Relaxed structures: SrTi0.75Ge0.25O3/KNbO3 on SrTiO3(001)

Each layer is strained to the substrate's lattice, and an alloy is one ordered cell. In a superlattice, the layers' middles were held while the interfaces relaxed.

A superlattice of the two layers (Ge3K11Nb11O72Sr13Ti10), relaxed in r2SCAN:
120
Lattice="5.524 0 0 0 5.524 0 0.0016 -0.0001 47.2924" pbc="T T T"
Ti 2.762 2.762 0.008
Nb 0 0 0.095
O 0 0 2.017
K 2.762 0 1.999
K 0 2.762 1.999
O 2.762 2.762 2.018
O 1.378 1.376 4.029
O 4.147 1.377 4.029
Nb 2.761 2.763 3.974
O 1.377 4.147 4.03
O 4.147 4.146 4.029
Nb 5.523 0.001 4.092
O 5.523 0 6.048
K 2.762 0 6.05
K 0 2.762 6.05
O 2.763 2.762 6.058
Nb 0 0 8.065
O 1.378 1.384 8.064
O 4.14 1.378 8.066
Nb 2.762 2.762 8.065
O 1.384 4.146 8.064
O 4.146 4.14 8.066
O 0.001 0 10.081
K 2.762 0 10.081
K 0 2.762 10.081
O 2.761 2.762 10.081
Nb 0 0 12.097
O 1.378 1.384 12.098
O 4.14 1.378 12.096
Nb 2.762 2.762 12.097
O 1.384 4.146 12.098
O 4.146 4.14 12.096
K 2.762 0 14.113
O 5.523 0 14.113
K 0 2.762 14.113
O 2.763 2.762 14.113
Nb 0 0 16.116
O 1.38 1.38 16.127
O 4.145 1.38 16.128
Nb 2.763 2.762 16.137
O 1.38 4.144 16.127
O 4.145 4.143 16.128
O 0.001 0 18.143
K 2.763 0 18.129
K 0.001 2.762 18.141
O 2.763 2.762 18.135
Nb 0.001 0 20.147
O 1.394 1.369 20.175
O 4.12 1.357 20.177
Nb 2.763 2.762 20.178
O 1.406 4.167 20.177
O 4.132 4.155 20.176
O 0.001 0 22.123
O 2.762 2.762 22.129
K 0.001 2.762 22.227
Sr 2.763 0 22.283
Ti 0.002 0 24.123
O 1.405 1.361 24.147
O 4.12 1.361 24.145
O 1.405 4.163 24.147
O 4.12 4.163 24.145
Ti 2.764 2.762 24.168
Sr 0.001 2.762 26.048
Sr 2.763 0 26.073
O 5.524 0 26.057
O 2.765 2.762 26.103
Ti 0.001 0 27.979
O 1.403 1.404 27.982
O 4.122 1.403 27.985
Ge 2.763 2.762 27.991
O 1.405 4.121 27.982
O 4.123 4.119 27.985
O 0.004 0 29.902
Sr 2.763 0 29.896
Sr 0.001 2.762 29.893
O 2.76 2.762 29.875
Ti 0.001 0 31.837
O 1.385 1.379 31.84
O 4.145 1.385 31.835
Ti 2.763 2.762 31.837
O 1.38 4.139 31.839
O 4.14 4.145 31.835
Sr 2.763 0 33.784
O 5.521 0 33.777
O 2.766 2.762 33.808
Sr 5.524 2.762 33.784
Ti 0.001 0 35.701
O 1.403 1.404 35.698
O 4.121 1.402 35.703
Ge 2.763 2.762 35.701
O 1.405 4.122 35.699
O 4.123 4.12 35.704
O 0.004 0 37.625
Sr 2.763 0 37.618
Sr 0.001 2.762 37.618
O 2.759 2.762 37.594
Ti 5.525 0 39.56
O 1.385 1.38 39.563
O 4.145 1.384 39.559
Ti 2.763 2.762 39.561
O 1.381 4.14 39.562
O 4.141 4.144 39.559
Sr 2.763 0.001 41.502
O 5.523 0 41.495
O 2.764 2.764 41.529
Sr 5.525 2.762 41.502
Ti 5.525 0 43.416
O 1.402 1.404 43.414
O 4.122 1.403 43.416
Ge 2.763 2.763 43.42
O 1.404 4.123 43.415
O 4.123 4.122 43.417
O 0.001 0.001 45.337
Sr 2.763 0 45.317
Sr 0.001 2.762 45.317
O 2.762 2.762 45.31
O 1.391 1.39 47.23
O 4.135 1.39 47.23
O 1.39 4.134 47.23
O 4.134 4.135 47.229
